Relaxed surfaces of Pd2PtAl6 (P1)

Miller indices refer to the conventional cell with roughly a = 6.6 Å, b = 7.4 Å, c = 7.4 Å, alpha = 60.4°, beta = 73.0°, gamma = 88.9°. A slab's termination, or an adsorbate's site, needn't be the most stable one. Unless it was free, the lattice is the bulk crystal's, which may come from another functional.

A (100) slab (24 Al, 8 Pd and 4 Pt atoms), relaxed in RPBE with the first 24 atoms held:
36
Lattice="7.4611 0 0 3.711 6.5116 0 0 0 25.1924" pbc="T T F"
Al 10.154 6.502 6.047
Al 2.707 2.162 6.06
Al 6.427 4.332 6.055
Pd 7.681 2.163 6.472
Pd 3.94 4.334 6.482
Pd 7.668 6.503 6.469
Al 5.191 2.163 7.326
Al 8.91 4.334 7.336
Al 5.175 6.503 7.326
Al 7.711 2.155 8.985
Al 3.972 4.329 8.993
Al 7.695 6.505 8.982
Pt 5.221 2.158 9.922
Pd 8.933 4.332 9.949
Pt 5.206 6.504 9.921
Al 2.718 2.164 10.454
Al 6.425 4.334 10.459
Al 10.163 6.503 10.458
Al 6.534 2.161 12.235
Al 6.518 6.5 12.234
Al 2.795 4.33 12.255
Pd 4.039 2.162 12.752
Pd 7.76 4.333 12.751
Pd 4.023 6.503 12.759
Al 1.542 2.162 13.626
Al 5.268 4.334 13.632
Al 8.991 6.505 13.649
Al 4.092 2.154 15.362
Al 7.818 4.338 15.364
Al 4.065 6.5 15.361
Pt 1.593 2.158 16.139
Pt 5.32 4.333 16.145
Pd 9.046 6.502 16.194
Al 6.581 2.188 16.653
Al 2.845 4.304 16.654
Al 6.531 6.504 16.652

A (100) slab with CO added as an adsorbate (24 Al, 1 C, 1 O, 8 Pd and 4 Pt atoms), relaxed in RPBE with the first 24 atoms held:
38
Lattice="7.4611 0 0 3.711 6.5116 0 0 0 25.1924" pbc="T T F"
Al 10.154 6.502 6.047
Al 2.707 2.162 6.06
Al 6.427 4.332 6.055
Pd 7.681 2.163 6.472
Pd 3.94 4.334 6.482
Pd 7.668 6.503 6.469
Al 5.191 2.163 7.326
Al 8.91 4.334 7.336
Al 5.175 6.503 7.326
Al 7.711 2.155 8.985
Al 3.972 4.329 8.993
Al 7.695 6.505 8.982
Pt 5.221 2.158 9.922
Pd 8.933 4.332 9.949
Pt 5.206 6.504 9.921
Al 2.718 2.164 10.454
Al 6.425 4.334 10.459
Al 10.163 6.503 10.458
Al 6.534 2.161 12.235
Al 6.518 6.5 12.234
Al 2.795 4.33 12.255
Pd 4.039 2.162 12.752
Pd 7.76 4.333 12.751
Pd 4.023 6.503 12.759
Al 1.539 2.161 13.608
Al 8.988 6.506 13.63
Al 5.276 4.334 13.756
Al 4.111 2.179 15.329
Al 7.794 4.336 15.336
Al 4.088 6.482 15.33
Pt 1.605 2.161 16.102
Pd 9.053 6.503 16.137
Pt 5.331 4.334 16.443
Al 2.876 0.065 16.577
Al 6.623 2.107 16.58
Al 2.774 4.318 16.561
C 5.351 4.332 18.383
O 5.354 4.332 19.545

A (100) slab with CO added as an adsorbate (24 Al, 1 C, 1 O, 8 Pd and 4 Pt atoms), relaxed in RPBE with the first 24 atoms held:
38
Lattice="7.4611 0 0 3.711 6.5116 0 0 0 25.1924" pbc="T T F"
Al 10.154 6.502 6.047
Al 2.707 2.162 6.06
Al 6.427 4.332 6.055
Pd 7.681 2.163 6.472
Pd 3.94 4.334 6.482
Pd 7.668 6.503 6.469
Al 5.191 2.163 7.326
Al 8.91 4.334 7.336
Al 5.175 6.503 7.326
Al 7.711 2.155 8.985
Al 3.972 4.329 8.993
Al 7.695 6.505 8.982
Pt 5.221 2.158 9.922
Pd 8.933 4.332 9.949
Pt 5.206 6.504 9.921
Al 2.718 2.164 10.454
Al 6.425 4.334 10.459
Al 10.163 6.503 10.458
Al 6.534 2.161 12.235
Al 6.518 6.5 12.234
Al 2.795 4.33 12.255
Pd 4.039 2.162 12.752
Pd 7.76 4.333 12.751
Pd 4.023 6.503 12.759
Al 1.541 2.161 13.615
Al 5.269 4.335 13.622
Al 8.998 6.506 13.771
Al 4.111 2.146 15.331
Al 7.84 4.356 15.336
Al 4.054 6.502 15.34
Pt 1.609 2.163 16.11
Pt 5.334 4.336 16.116
Pd 9.061 6.507 16.46
Al 6.621 2.241 16.601
Al 2.885 4.26 16.613
Al 6.493 6.509 16.584
C 5.366 0 18.433
O 5.369 0 19.591

A (100) slab with CO added as an adsorbate (24 Al, 1 C, 1 O, 8 Pd and 4 Pt atoms), relaxed in RPBE with the first 24 atoms held:
38
Lattice="7.4611 0 0 3.711 6.5116 0 0 0 25.1924" pbc="T T F"
Al 6.58 2.192 5.981
Al 2.845 4.301 5.981
Al 6.528 6.504 5.983
Pt 1.591 2.157 6.498
Pt 5.317 4.334 6.494
Pd 9.044 6.503 6.453
Al 4.089 2.155 7.304
Al 7.816 4.338 7.301
Al 4.062 6.5 7.305
Al 1.546 2.16 8.985
Al 5.273 4.336 8.981
Al 8.988 6.505 8.971
Pd 4.039 2.162 9.941
Pd 7.76 4.333 9.941
Pd 4.023 6.503 9.934
Al 2.795 4.33 10.438
Al 6.534 2.161 10.457
Al 6.518 6.5 10.459
Al 2.718 2.164 12.238
Al 6.425 4.334 12.234
Al 10.163 6.503 12.234
Pd 8.933 4.332 12.744
Pt 5.221 2.158 12.771
Pt 5.206 6.504 12.772
Al 7.71 2.157 13.615
Al 3.97 4.332 13.6
Al 7.694 6.507 13.742
Al 1.481 0 15.329
Al 5.17 2.154 15.325
Al 8.892 4.355 15.307
Pd 7.671 2.172 16.134
Pd 3.93 4.343 16.123
Pd 3.944 0 16.454
Al 2.672 2.222 16.527
Al 6.394 4.29 16.522
Al 10.2 6.51 16.506
C 7.646 6.503 18.429
O 7.645 6.503 19.586
